Relaxed structures from a DFT study of interstitial O in a stack of monoclinic HfO2(010) between TiN(001) electrodes

They can include metastable forms and reference structures, such as a clean host or a free molecule. Learned potentials proposed many of the starting structures, and made any amorphous part.

A periodic cell (Hf56N60O113Ti60), relaxed in r2SCAN:
289
Lattice="10.59 0 0 3.6134 10.0883 0 0.1023 0.1834 29.9502" pbc="T T T"
Ti 3.21 1.465 0.036
N 9.982 4.547 0.026
Ti 7.946 4.96 0.033
N 5.877 5.377 0.042
N 12.335 6.233 0.037
Ti 6.206 7.473 0.037
N 6.493 9.554 0.028
N 9.329 0.321 0.077
Ti 7.285 0.747 0.065
N 5.221 1.166 0.075
Ti 9.622 2.438 0.085
Ti 5.622 3.258 0.064
Ti 11.992 4.19 0.074
N 10.622 8.742 0.078
Ti 4.387 9.903 0.083
Ti 12.608 8.328 0.18
N 3.164 1.602 2.102
Ti 1.11 2.02 2.111
N 9.645 2.461 2.135
Ti 7.595 2.883 2.147
N 5.537 3.291 2.125
Ti 3.481 3.726 2.082
N 12.015 4.126 2.127
Ti 9.969 4.567 2.13
N 7.907 4.976 2.114
Ti 5.847 5.395 2.123
N 3.795 5.811 2.111
N 10.273 6.656 2.132
Ti 8.217 7.074 2.133
N 6.167 7.482 2.104
Ti 4.121 7.893 2.115
N 12.633 8.335 2.148
N 8.521 9.172 2.121
Ti 6.48 9.578 2.136
N 4.409 10.005 2.133
Ti 9.326 0.371 2.164
N 7.275 0.772 2.153
Ti 5.213 1.177 2.164
Ti 12.322 6.215 2.157
Ti 10.555 8.755 2.18
N 5.2 1.208 4.25
Ti 3.142 1.635 4.235
N 1.09 2.05 4.22
Ti 9.624 2.478 4.242
Ti 5.508 3.321 4.229
N 3.459 3.729 4.235
Ti 11.995 4.158 4.238
N 5.828 5.407 4.245
N 8.196 7.092 4.236
Ti 6.133 7.503 4.232
N 4.084 7.926 4.234
N 6.447 9.608 4.239
Ti 4.388 10.028 4.238
N 9.307 0.373 4.259
Ti 7.258 0.794 4.272
N 7.568 2.896 4.252
N 9.938 4.579 4.261
Ti 7.887 4.991 4.251
Ti 3.776 5.82 4.263
N 12.308 6.253 4.269
Ti 10.254 6.67 4.281
Ti 12.614 8.357 4.263
N 10.559 8.78 4.273
Ti 8.507 9.187 4.258
Ti 5.18 1.241 6.332
N 3.121 1.647 6.339
Ti 1.073 2.091 6.316
N 9.598 2.501 6.349
Ti 8.173 7.104 6.338
N 6.116 7.518 6.349
Ti 4.062 7.934 6.346
N 4.37 10.056 6.33
Ti 9.297 0.399 6.368
N 7.235 0.818 6.395
Ti 7.534 2.921 6.354
N 5.488 3.327 6.388
Ti 3.435 3.739 6.37
N 11.978 4.179 6.369
Ti 9.922 4.6 6.407
N 7.859 5.013 6.376
Ti 5.8 5.414 6.37
N 3.754 5.839 6.379
Ti 12.3 6.277 6.393
N 10.235 6.699 6.39
N 12.599 8.379 6.364
Ti 10.535 8.802 6.383
N 8.483 9.214 6.355
Ti 6.422 9.623 6.352
N 5.163 1.23 8.432
Ti 3.096 1.691 8.397
N 1.049 2.106 8.378
Ti 9.601 2.519 8.415
Ti 11.969 4.166 8.438
Ti 7.804 5.056 8.441
Ti 10.2 6.751 8.434
N 8.169 7.124 8.399
Ti 6.089 7.5 8.45
N 4.048 7.959 8.411
Ti 12.621 8.417 8.425
Ti 8.463 9.218 8.406
Ti 4.329 10.088 8.372
N 9.283 0.443 8.539
Ti 7.191 0.889 8.474
N 7.516 2.937 8.456
Ti 5.476 3.28 8.544
N 3.392 3.742 8.533
Ti 3.775 5.85 8.451
N 6.389 9.648 8.51
N 9.888 4.643 8.606
N 5.794 5.413 8.598
N 12.298 6.327 8.59
N 10.501 8.829 8.585
O 6.14 7.571 10.432
O 8.355 9.07 10.446
O 2.98 1.593 10.458
O 9.641 2.573 10.459
O 5.212 3.344 10.537
O 12.472 8.519 10.509
O 4.307 10.087 10.468
O 7.382 0.74 10.59
O 11.94 4.448 10.601
O 3.765 5.674 10.634
O 7.86 5.39 10.665
Hf 6.223 9.727 10.68
O 10.342 6.784 10.763
Hf 9.428 0.62 10.905
Hf 9.806 4.536 10.853
Hf 12.53 6.511 10.961
Hf 10.393 9.018 11.006
Hf 3.185 3.398 11.208
Hf 5.801 5.127 11.22
Hf 7.807 7.398 11.679
O 6.523 9.086 12.647
O 4.335 4.329 12.736
O 6.209 6.511 12.706
O 9.074 8.811 12.726
O 9.641 1.204 12.825
O 6.928 3.945 12.807
O 9.803 3.995 12.802
O 11.504 8.982 12.831
O 4.243 1.592 12.904
O 1.981 3.237 12.898
O 12.406 6.152 12.936
O 3.638 8.581 12.934
O 8.843 6.379 13.04
Hf 5.545 2.842 13.807
Hf 10.909 2.628 13.857
Hf 5.11 7.75 13.871
Hf 10.269 7.646 13.965
Hf 13.025 9.685 14.146
Hf 7.741 10.087 14.107
Hf 8.348 4.77 14.177
Hf 2.856 4.906 14.183
O 0.514 0.842 14.804
O 5.852 0.984 14.768
O 4.605 6.022 14.828
O 10.065 5.947 15.074
O 6.278 8.706 15.244
O 9.577 3.446 15.321
O 1.587 3.611 15.342
O 4.285 3.565 15.308
O 6.917 3.575 15.35
O 8.934 8.597 15.319
O 11.554 8.537 15.353
O 3.635 8.555 15.518
O 7.383 6.065 15.571
O 8.428 0.919 15.709
O 3.136 1.016 15.666
O 2.181 6.007 15.797
Hf 5.684 5.038 16.317
Hf 10.303 10.034 16.341
Hf 4.982 10.018 16.398
Hf 11.039 4.993 16.485
Hf 3.032 2.718 16.807
Hf 8.306 2.659 16.8
Hf 7.54 7.75 16.773
Hf 12.843 7.754 16.886
O 5.748 6.758 17.433
O 1.286 1.68 17.456
O 6.571 1.652 17.465
O 11.094 6.711 17.598
O 4.447 4.137 17.833
O 8.941 9.169 17.839
O 7.082 4.122 17.941
O 9.728 4.104 17.873
O 3.655 9.199 17.943
O 6.324 9.152 17.908
O 1.819 4.094 17.995
O 11.586 9.166 17.966
O 3.932 1.708 18.326
O 8.406 6.706 18.276
O 9.205 1.692 18.357
O 3.132 6.723 18.37
Hf 10.962 2.746 18.981
Hf 5.682 2.77 18.951
Hf 4.86 7.789 18.976
Hf 10.122 7.806 18.979
Hf 3.089 4.993 19.44
Hf 8.358 4.972 19.407
Hf 7.553 10.057 19.392
Hf 12.829 10.052 19.43
O 5.673 1.037 20.078
O 10.954 1.03 20.066
O 4.837 6.049 20.069
O 10.072 6.076 20.109
O 6.092 8.702 20.425
O 1.638 3.632 20.477
O 6.946 3.611 20.468
O 9.587 3.607 20.538
O 8.746 8.685 20.541
O 11.376 8.685 20.484
O 4.308 3.622 20.551
O 3.457 8.67 20.56
O 3.02 1.023 20.91
O 7.421 6.075 20.866
O 12.763 6.079 20.934
O 8.302 1.024 20.974
Hf 5.721 5.024 21.573
Hf 10.996 5.041 21.554
Hf 4.854 10.125 21.566
Hf 10.155 10.111 21.591
Hf 7.419 7.806 21.947
Hf 2.986 2.741 22.008
Hf 12.732 7.84 21.994
Hf 8.317 2.759 22.067
O 1.244 1.758 22.678
O 11.028 6.737 22.742
O 5.674 6.779 22.679
O 6.545 1.704 22.812
O 9.678 4.265 23.008
O 6.229 9.224 23.047
O 3.538 9.32 23.038
O 1.825 4.148 23.098
O 7.026 4.144 23.095
O 4.396 4.194 23.086
O 11.502 9.207 23.112
O 8.829 9.266 23.077
O 8.349 6.785 23.407
O 9.346 1.754 23.546
O 3.815 1.752 23.6
O 3.047 6.884 23.566
Hf 10.029 7.835 24.143
Hf 4.792 8.016 24.117
Hf 5.535 2.824 24.238
Hf 10.936 2.971 24.18
Hf 3.037 5.131 24.51
Hf 8.21 5.096 24.567
Hf 7.416 10.001 24.592
Hf 12.668 10.051 24.632
O 11.89 4.787 25.448
O 5.254 1.196 25.525
O 4.779 6.512 25.511
O 9.389 3.747 25.614
O 6.801 3.897 25.605
O 9.641 6.31 25.581
O 8.622 8.666 25.58
O 11.198 8.836 25.568
O 5.898 9.042 25.593
O 0.922 1.826 25.667
O 4.149 3.921 25.726
O 3.339 8.813 25.661
O 8.033 1.298 25.788
Hf 10.046 10.111 26.622
Hf 6.016 5.445 26.887
Hf 10.514 4.893 27.001
Hf 7.895 2.87 27.196
Hf 8.466 7.278 27.214
Hf 4.573 8.172 27.179
Hf 1.117 1.864 27.646
O 8.092 5.085 27.733
O 6.414 7.375 27.75
O 3.134 1.88 27.849
Hf 3.675 3.807 27.766
O 4.083 5.986 27.846
O 9.837 2.847 27.904
O 5.786 3.571 27.913
O 1.596 4.093 27.903
O 10.339 6.678 27.938
O 4.444 10.019 27.938
O 8.854 9.19 27.974
O 7.261 1.134 28.066
N 4.202 8.07 29.796
N 1.206 2.141 29.915
N 7.727 3.052 29.925
N 3.611 3.877 29.901
Ti 3.911 6.065 29.947
Ti 10.41 6.829 29.946
N 8.341 7.23 29.887
Ti 8.665 9.356 29.939

A periodic cell (Hf56N60O113Ti60), relaxed in r2SCAN:
289
Lattice="10.59 0 0 3.6134 10.0883 0 0.1023 0.1834 29.9502" pbc="T T T"
Ti 7.346 0.654 0.049
Ti 3.262 1.378 0.022
N 10.033 4.468 0.005
Ti 7.997 4.887 0.021
N 5.928 5.296 0.024
N 12.388 6.148 0.028
Ti 6.252 7.396 0.024
Ti 8.619 9.091 0
N 6.547 9.47 0.019
N 9.382 0.235 0.068
N 5.277 1.08 0.067
Ti 9.671 2.355 0.073
Ti 5.675 3.169 0.055
Ti 12.041 4.104 0.066
N 10.679 8.656 0.072
Ti 4.444 9.828 0.069
Ti 12.664 8.242 0.169
N 7.34 0.672 2.14
N 3.23 1.5 2.086
Ti 1.176 1.919 2.096
N 9.71 2.361 2.122
Ti 7.661 2.784 2.13
N 5.603 3.19 2.106
Ti 3.546 3.623 2.072
N 1.488 4.025 2.114
Ti 10.031 4.47 2.117
N 7.971 4.877 2.105
Ti 5.916 5.297 2.111
N 3.86 5.71 2.097
Ti 12.385 6.114 2.145
N 10.336 6.556 2.128
Ti 8.28 6.972 2.119
N 6.234 7.381 2.102
Ti 4.188 7.793 2.1
N 12.7 8.233 2.136
N 8.587 9.07 2.122
Ti 6.547 9.476 2.129
N 4.475 9.904 2.117
Ti 9.392 0.271 2.156
Ti 5.279 1.076 2.153
Ti 10.62 8.65 2.173
N 9.389 0.25 4.238
N 5.28 1.09 4.239
Ti 3.224 1.514 4.216
N 1.171 1.927 4.203
Ti 9.705 2.356 4.226
N 7.648 2.775 4.239
Ti 5.59 3.201 4.197
N 3.539 3.606 4.214
Ti 1.482 4.037 4.22
Ti 7.965 4.87 4.248
N 5.908 5.285 4.23
Ti 3.855 5.702 4.244
N 8.275 6.97 4.243
Ti 6.218 7.378 4.24
N 4.163 7.805 4.216
Ti 12.693 8.232 4.248
N 6.527 9.487 4.229
Ti 4.47 9.904 4.216
Ti 7.338 0.678 4.263
N 10.017 4.455 4.251
N 12.386 6.132 4.252
Ti 10.327 6.55 4.281
N 10.638 8.659 4.263
Ti 8.587 9.061 4.256
Ti 9.397 0.259 6.329
Ti 5.274 1.117 6.321
N 3.219 1.505 6.325
Ti 1.177 1.942 6.295
N 9.696 2.351 6.336
Ti 7.622 2.781 6.343
Ti 3.535 3.595 6.337
N 1.482 4.033 6.349
N 6.211 7.374 6.337
Ti 4.158 7.799 6.327
N 12.69 8.241 6.349
N 8.578 9.079 6.347
Ti 6.522 9.484 6.337
N 4.468 9.91 6.316
N 7.332 0.677 6.38
N 5.579 3.189 6.378
Ti 10.012 4.444 6.398
N 7.951 4.863 6.364
Ti 5.894 5.262 6.351
N 3.844 5.702 6.351
Ti 12.38 6.131 6.371
N 10.328 6.554 6.372
Ti 8.273 6.953 6.375
Ti 10.622 8.666 6.37
N 5.275 1.092 8.439
Ti 3.202 1.521 8.396
N 1.172 1.933 8.367
Ti 9.738 2.273 8.397
Ti 1.501 3.991 8.411
Ti 7.888 4.784 8.421
Ti 3.856 5.703 8.424
Ti 10.347 6.6 8.4
Ti 6.169 7.351 8.388
N 4.152 7.811 8.396
Ti 12.716 8.309 8.408
Ti 8.587 9.132 8.374
Ti 4.446 9.92 8.371
N 9.399 0.257 8.48
Ti 7.327 0.749 8.454
N 7.617 2.77 8.453
N 3.499 3.588 8.458
N 5.886 5.263 8.539
N 8.291 6.944 8.52
N 6.509 9.465 8.497
N 10.003 4.437 8.588
N 12.379 6.175 8.551
N 10.608 8.69 8.558
Ti 5.525 3.154 8.659
O 3.169 1.331 10.434
O 8.483 8.95 10.44
O 4.459 9.895 10.42
O 9.86 2.224 10.474
O 3.807 5.685 10.499
O 6.345 7.315 10.482
O 12.523 8.392 10.549
O 7.616 0.651 10.603
O 5.204 3.337 10.585
O 12.049 4.265 10.583
O 7.954 4.942 10.565
O 10.377 6.663 10.695
Hf 9.97 4.116 10.796
Hf 8.294 6.903 10.839
Hf 6.367 9.495 10.759
Hf 12.564 6.35 10.881
Hf 10.457 9.081 11.097
Hf 9.66 0.273 11.205
Hf 5.665 5.228 11.31
Hf 3.189 3.04 11.42
O 5.351 6.656 12.643
O 1.653 2.709 12.682
O 9.704 4.174 12.799
O 4.157 4.301 12.794
O 12.586 6.111 12.841
O 3.466 9.144 12.843
O 9.046 9.318 12.819
O 6.234 9.363 12.771
O 9.34 1.38 12.938
O 4.169 1.773 12.895
O 6.768 4.25 12.887
O 8.522 6.7 12.866
O 11.463 8.889 12.883
Hf 4.859 8.067 13.811
Hf 10.735 2.711 13.878
Hf 5.471 3.01 13.892
Hf 9.963 7.945 13.994
Hf 3.975 0.128 14.089
Hf 8.26 5.035 14.147
Hf 2.921 5.171 14.31
Hf 12.762 9.935 14.305
O 5.672 1.2 14.877
O 10.839 1.025 14.975
O 9.934 6.153 14.951
O 4.504 6.254 15.022
O 1.53 3.808 15.221
O 6.091 8.826 15.308
O 4.232 3.73 15.378
O 9.473 3.703 15.372
O 6.858 3.761 15.369
O 8.702 8.816 15.377
O 11.299 8.764 15.416
O 3.403 8.698 15.46
O 7.304 6.245 15.607
O 8.245 1.129 15.746
O 2.964 1.176 15.664
O 12.577 6.233 15.777
Hf 6.497 0.151 16.419
Hf 10.901 5.143 16.403
Hf 5.62 5.203 16.382
Hf 4.851 10.153 16.427
Hf 2.925 2.846 16.829
Hf 8.205 2.875 16.839
Hf 7.387 7.918 16.829
Hf 12.671 7.913 16.919
O 1.201 1.826 17.49
O 6.48 1.84 17.538
O 5.665 6.893 17.524
O 10.925 6.858 17.567
O 1.701 4.26 17.942
O 4.348 4.282 17.882
O 9.635 4.267 17.889
O 3.527 9.323 17.929
O 8.813 9.321 17.888
O 6.987 4.291 17.979
O 6.188 9.314 17.962
O 11.452 9.322 18.011
O 3.836 1.841 18.339
O 8.293 6.861 18.322
O 9.118 1.838 18.36
O 2.999 6.865 18.374
Hf 5.576 2.917 19.006
Hf 10.866 2.89 18.982
Hf 4.736 7.926 19.018
Hf 10.012 7.932 19.008
Hf 2.99 5.119 19.432
Hf 8.276 5.118 19.439
Hf 7.451 10.189 19.427
Hf 12.729 10.199 19.447
O 5.567 1.17 20.124
O 10.864 1.16 20.079
O 4.723 6.181 20.101
O 9.994 6.201 20.132
O 6.865 3.736 20.493
O 1.565 3.751 20.458
O 5.997 8.813 20.463
O 11.287 8.795 20.513
O 9.504 3.733 20.558
O 4.216 3.753 20.578
O 3.356 8.803 20.567
O 8.65 8.81 20.569
O 2.924 1.143 20.927
O 7.331 6.198 20.893
O 12.676 6.194 20.94
O 8.207 1.143 20.979
Hf 1.154 0.151 21.577
Hf 5.639 5.141 21.594
Hf 10.928 5.14 21.566
Hf 10.072 10.212 21.611
Hf 2.926 2.849 22.035
Hf 7.342 7.916 21.987
Hf 12.654 7.937 22.011
Hf 8.251 2.861 22.093
O 1.179 1.868 22.684
O 5.603 6.882 22.706
O 6.49 1.795 22.833
O 10.961 6.827 22.755
O 9.63 4.348 23.034
O 6.964 4.245 23.108
O 1.771 4.256 23.101
O 4.344 4.282 23.112
O 6.151 9.337 23.075
O 8.759 9.348 23.105
O 11.432 9.3 23.129
O 3.473 9.405 23.054
O 8.276 6.862 23.435
O 9.291 1.833 23.55
O 3.758 1.835 23.613
O 2.979 6.965 23.585
Hf 4.729 8.106 24.143
Hf 10.898 3.042 24.195
Hf 9.967 7.903 24.162
Hf 5.488 2.896 24.259
Hf 3.014 5.212 24.533
Hf 8.185 5.149 24.583
Hf 7.364 10.073 24.623
Hf 12.631 10.11 24.642
O 5.212 1.25 25.536
O 11.875 4.807 25.467
O 4.745 6.566 25.53
O 0.906 1.84 25.643
O 9.375 3.778 25.63
O 6.801 3.921 25.608
O 9.626 6.347 25.587
O 8.571 8.714 25.601
O 11.163 8.879 25.577
O 5.872 9.067 25.619
O 4.148 3.975 25.73
O 3.306 8.864 25.684
O 7.977 1.347 25.769
Hf 10.008 10.143 26.624
Hf 6.017 5.431 26.907
Hf 10.523 4.871 27.026
Hf 7.903 2.863 27.206
Hf 8.48 7.269 27.224
Hf 4.567 8.141 27.188
Hf 1.139 1.827 27.621
O 8.109 5.064 27.74
O 3.164 1.819 27.812
Hf 3.701 3.747 27.762
O 6.424 7.358 27.758
O 9.859 2.798 27.892
O 5.816 3.514 27.896
O 1.622 4.034 27.891
O 4.101 5.928 27.854
O 10.365 6.651 27.939
O 4.475 9.988 27.942
O 8.89 9.158 27.989
O 7.317 1.085 28.064
N 4.252 7.993 29.779
N 1.258 2.064 29.898
N 7.778 2.975 29.91
N 3.661 3.792 29.89
Ti 3.964 5.984 29.942
Ti 10.465 6.75 29.942
N 8.39 7.155 29.883

A periodic cell (Hf56N60O113Ti60), relaxed in r2SCAN:
289
Lattice="10.59 0 0 3.6134 10.0883 0 0.1023 0.1834 29.9502" pbc="T T T"
Ti 7.35 0.638 0.046
Ti 3.265 1.364 0.023
Ti 8.001 4.877 0.021
N 5.933 5.282 0.022
N 12.394 6.133 0.023
Ti 6.255 7.387 0.023
Ti 8.623 9.076 0.001
N 6.551 9.458 0.017
N 9.387 0.223 0.06
N 5.281 1.069 0.064
Ti 9.675 2.34 0.069
Ti 5.678 3.156 0.052
Ti 12.044 4.09 0.063
N 10.685 8.644 0.06
Ti 4.448 9.818 0.065
Ti 12.669 8.229 0.162
Ti 9.4 0.257 2.149
N 7.346 0.659 2.129
Ti 5.283 1.065 2.148
N 3.236 1.485 2.087
Ti 1.182 1.903 2.091
N 9.716 2.346 2.114
Ti 7.665 2.772 2.126
N 5.608 3.177 2.108
Ti 3.554 3.607 2.069
N 1.495 4.008 2.111
Ti 10.036 4.455 2.113
N 7.976 4.864 2.102
Ti 5.922 5.283 2.11
N 3.867 5.694 2.097
Ti 12.394 6.094 2.138
N 10.342 6.541 2.116
Ti 8.283 6.957 2.109
N 6.241 7.367 2.103
Ti 4.197 7.777 2.096
N 12.709 8.216 2.123
N 8.592 9.056 2.118
Ti 6.553 9.461 2.126
N 4.482 9.889 2.115
Ti 10.625 8.635 2.168
N 9.397 0.231 4.228
Ti 7.344 0.663 4.245
N 5.287 1.074 4.237
Ti 3.232 1.495 4.217
N 1.178 1.908 4.202
Ti 9.712 2.337 4.214
N 7.655 2.758 4.233
Ti 5.596 3.185 4.209
N 3.548 3.588 4.219
Ti 1.494 4.015 4.218
N 10.025 4.436 4.24
Ti 7.97 4.858 4.244
N 5.916 5.271 4.234
Ti 3.865 5.681 4.246
N 12.396 6.111 4.242
N 8.284 6.954 4.238
Ti 6.227 7.364 4.237
N 4.173 7.787 4.216
Ti 12.707 8.21 4.227
N 10.649 8.64 4.238
Ti 8.593 9.049 4.249
N 6.536 9.471 4.234
Ti 4.479 9.886 4.216
Ti 10.336 6.528 4.259
Ti 9.402 0.234 6.313
Ti 5.287 1.089 6.325
N 3.229 1.485 6.332
Ti 1.182 1.913 6.296
N 9.7 2.327 6.328
Ti 7.632 2.767 6.334
N 1.49 4.006 6.34
N 10.34 6.529 6.347
N 6.224 7.363 6.349
Ti 4.176 7.778 6.33
N 12.706 8.213 6.337
Ti 10.642 8.639 6.318
N 8.591 9.063 6.341
N 4.474 9.888 6.316
N 7.342 0.658 6.359
N 5.588 3.174 6.384
Ti 3.541 3.568 6.353
Ti 10.018 4.412 6.375
N 7.961 4.849 6.36
Ti 5.907 5.259 6.36
N 3.857 5.678 6.358
Ti 12.393 6.11 6.358
Ti 8.286 6.947 6.38
Ti 6.527 9.472 6.352
Ti 3.215 1.482 8.407
N 1.169 1.901 8.366
Ti 9.718 2.245 8.403
N 7.628 2.758 8.425
Ti 1.49 3.949 8.399
Ti 7.906 4.798 8.421
Ti 3.863 5.678 8.429
Ti 10.387 6.573 8.373
Ti 6.194 7.356 8.411
N 4.174 7.778 8.4
Ti 12.707 8.28 8.424
N 10.642 8.643 8.404
Ti 8.639 9.117 8.37
Ti 4.432 9.907 8.372
N 9.391 0.224 8.475
Ti 7.339 0.683 8.454
N 5.291 1.077 8.459
N 3.503 3.549 8.502
N 10.002 4.397 8.539
N 12.401 6.134 8.528
N 8.329 6.966 8.533
N 6.511 9.459 8.531
Ti 5.566 3.138 8.602
N 5.9 5.273 8.564
O 9.78 2.205 10.439
O 4.373 9.915 10.447
O 7.529 0.652 10.502
O 3.197 1.344 10.483
O 12.036 4.178 10.544
O 3.76 5.48 10.535
O 6.449 7.353 10.526
O 12.68 8.294 10.48
O 8.537 9.112 10.499
O 5.313 3.34 10.572
O 7.959 5.021 10.569
O 10.415 6.354 10.585
Hf 9.931 4.125 10.756
Hf 8.478 7.025 10.776
Hf 6.245 9.514 10.779
Hf 12.516 6.363 10.859
Hf 9.464 0.187 11.156
Hf 3.229 3.218 11.206
Hf 5.752 5.277 11.263
Hf 5.986 0.293 11.673
O 4.777 1.612 12.649
O 5.191 6.704 12.554
O 1.896 2.707 12.725
O 9.781 4.148 12.788
O 4.148 4.212 12.816
O 12.517 6.152 12.847
O 8.651 6.647 12.807
O 6.038 9.526 12.826
O 9.418 1.403 12.883
O 6.77 4.32 12.898
O 13.821 9.029 12.861
O 11.09 9.49 12.864
O 8.634 9.141 12.976
Hf 10.859 2.713 13.796
Hf 4.753 8.092 13.778
Hf 5.478 3.066 13.928
Hf 9.934 7.981 13.954
Hf 8.321 5.045 14.13
Hf 2.899 5.179 14.271
Hf 12.72 10.039 14.298
Hf 7.43 10.172 14.265
O 10.789 1.079 14.993
O 5.484 1.221 15.002
O 9.937 6.216 14.956
O 4.495 6.269 14.989
O 1.521 3.835 15.212
O 6.06 8.844 15.309
O 9.483 3.724 15.357
O 4.207 3.757 15.398
O 6.85 3.769 15.364
O 8.681 8.804 15.424
O 11.294 8.769 15.362
O 3.379 8.757 15.473
O 7.301 6.249 15.599
O 2.845 1.245 15.653
O 8.158 1.181 15.715
O 12.583 6.233 15.777
Hf 6.469 0.163 16.438
Hf 5.601 5.225 16.373
Hf 10.886 5.158 16.393
Hf 4.79 10.178 16.45
Hf 8.195 2.908 16.839
Hf 2.895 2.899 16.858
Hf 7.37 7.901 16.856
Hf 12.65 7.923 16.899
O 1.178 1.846 17.518
O 5.636 6.904 17.519
O 6.484 1.846 17.569
O 10.901 6.876 17.554
O 1.68 4.285 17.943
O 4.33 4.304 17.89
O 9.618 4.285 17.887
O 3.502 9.343 17.943
O 8.792 9.331 17.91
O 6.97 4.31 17.969
O 6.163 9.328 17.953
O 11.434 9.333 17.994
O 3.822 1.85 18.321
O 9.106 1.845 18.341
O 8.272 6.868 18.336
O 2.976 6.887 18.373
Hf 5.558 2.93 19.008
Hf 10.838 2.908 18.994
Hf 4.71 7.943 19.026
Hf 9.999 7.94 19.014
Hf 9.092 0.124 19.448
Hf 2.973 5.144 19.442
Hf 8.256 5.122 19.449
Hf 7.43 10.201 19.431
O 5.533 1.188 20.137
O 10.828 1.178 20.092
O 4.705 6.199 20.104
O 9.98 6.208 20.131
O 6.845 3.749 20.489
O 1.547 3.768 20.457
O 5.979 8.827 20.461
O 11.27 8.81 20.506
O 9.481 3.743 20.56
O 4.196 3.771 20.581
O 3.336 8.817 20.568
O 8.631 8.821 20.572
O 2.895 1.163 20.917
O 7.314 6.209 20.895
O 12.659 6.211 20.944
O 8.179 1.159 20.971
Hf 6.437 0.135 21.614
Hf 1.136 0.165 21.582
Hf 5.623 5.151 21.6
Hf 10.913 5.151 21.574
Hf 2.912 2.861 22.041
Hf 7.326 7.926 21.994
Hf 12.64 7.95 22.02
Hf 8.237 2.865 22.104
O 1.167 1.879 22.687
O 5.587 6.893 22.707
O 6.478 1.803 22.836
O 10.945 6.84 22.753
O 9.618 4.354 23.034
O 1.759 4.269 23.1
O 4.331 4.291 23.116
O 6.951 4.255 23.107
O 6.135 9.348 23.075
O 11.417 9.312 23.127
O 3.458 9.413 23.057
O 8.742 9.355 23.106
O 8.26 6.868 23.435
O 9.279 1.838 23.549
O 3.746 1.841 23.61
O 2.962 6.973 23.588
Hf 10.888 3.052 24.202
Hf 9.951 7.91 24.165
Hf 4.715 8.116 24.152
Hf 5.474 2.903 24.265
Hf 3.006 5.222 24.542
Hf 8.175 5.155 24.59
Hf 7.35 10.079 24.63
Hf 12.621 10.114 24.648
O 5.199 1.254 25.536
O 11.866 4.804 25.468
O 4.729 6.566 25.531
O 0.894 1.835 25.638
O 9.368 3.78 25.63
O 6.796 3.919 25.607
O 9.618 6.35 25.584
O 8.558 8.717 25.6
O 11.152 8.881 25.576
O 5.864 9.067 25.619
O 4.143 3.975 25.729
O 3.296 8.868 25.689
O 7.968 1.35 25.767
Hf 9.997 10.145 26.624
Hf 6.014 5.426 26.909
Hf 10.518 4.863 27.035
Hf 7.901 2.86 27.21
Hf 8.477 7.266 27.228
Hf 4.556 8.128 27.204
Hf 1.141 1.819 27.619
O 8.108 5.059 27.736
O 3.166 1.808 27.803
Hf 3.702 3.735 27.765
O 6.418 7.352 27.756
O 9.86 2.79 27.887
O 5.817 3.506 27.892
O 1.624 4.024 27.885
O 4.1 5.917 27.852
O 10.366 6.646 27.933
O 4.48 9.981 27.939
O 8.888 9.153 27.986
O 7.318 1.078 28.06
N 4.255 7.981 29.765
N 1.262 2.052 29.893
N 7.782 2.964 29.903
N 3.665 3.779 29.89
N 10.14 4.639 29.946
Ti 3.969 5.968 29.943
Ti 10.471 6.741 29.939
N 8.393 7.143 29.873
